Relaxed structures: V(110) on ZrO2(110) (polar orthorhombic hafnia structure)

The metal film is strained to fit the substrate, and the learned potential PET-MAD placed it. DFT then relaxed the substrate's upper half and the film's two nearest planes, with the rest of the film rigid.

The substrate's slab alone (24 O and 12 Zr atoms), relaxed in r2SCAN+rVV10:
36
Lattice="0 5.0843 0 -7.3076 0 0 0 0 29.1105" pbc="T T F"
O -2.486 1.207 5.5
O -6.895 3.432 5.522
O -2.376 3.839 5.686
Zr -4.077 0.017 5.941
O -5.995 0.846 6.035
Zr -0.707 5.009 5.969
O -4.48 3.279 6.818
Zr -2.503 2.534 7.251
Zr -6.332 2.565 7.267
O -0.806 1.271 7.598
O -3.681 0.742 7.717
O -0.748 3.832 7.718
O -5.965 1.263 9.092
O -3.103 3.255 9.13
O -5.863 3.813 9.201
Zr -0.378 0.022 9.422
Zr -4.197 5.067 9.591
O -2.206 0.711 10.001
O -0.691 3.253 10.467
Zr -6.017 2.525 10.867
Zr -2.528 2.566 11.035
O -7.113 0.713 11.326
O -4.351 1.271 11.256
O -4.25 3.806 11.364
O -2.158 1.292 12.739
O -6.529 3.287 12.742
O -2.101 3.815 12.859
Zr -3.882 0.025 13.191
Zr -0.403 5.077 13.206
O -5.734 0.74 13.638
O -4.218 3.392 14.424
Zr -2.199 2.47 14.488
Zr -6.135 2.56 14.518
O -0.53 1.299 14.771
O -3.321 0.894 14.935
O -0.42 3.751 14.958

The strained film alone (24 V atoms), relaxed in r2SCAN+rVV10:
24
Lattice="0 5.0843 0 -7.3076 0 0 0 0 29.1105" pbc="T T F"
V -0.064 0.319 17.166
V -4.936 1.167 17.166
V -2.5 2.014 17.166
V -0.064 2.861 17.166
V -4.936 3.709 17.166
V -2.5 4.556 17.166
V -3.719 0.319 19.167
V -1.283 1.167 19.167
V -6.155 2.014 19.167
V -3.719 2.862 19.167
V -1.283 3.709 19.167
V -6.155 4.556 19.167
V -0.066 0.32 21.255
V -4.938 1.168 21.255
V -2.502 2.015 21.255
V -0.066 2.862 21.255
V -4.938 3.71 21.255
V -2.502 4.557 21.255
V -3.719 0.32 23.359
V -1.284 1.168 23.359
V -6.155 2.015 23.359
V -3.719 2.862 23.359
V -1.284 3.71 23.359
V -6.155 4.557 23.359
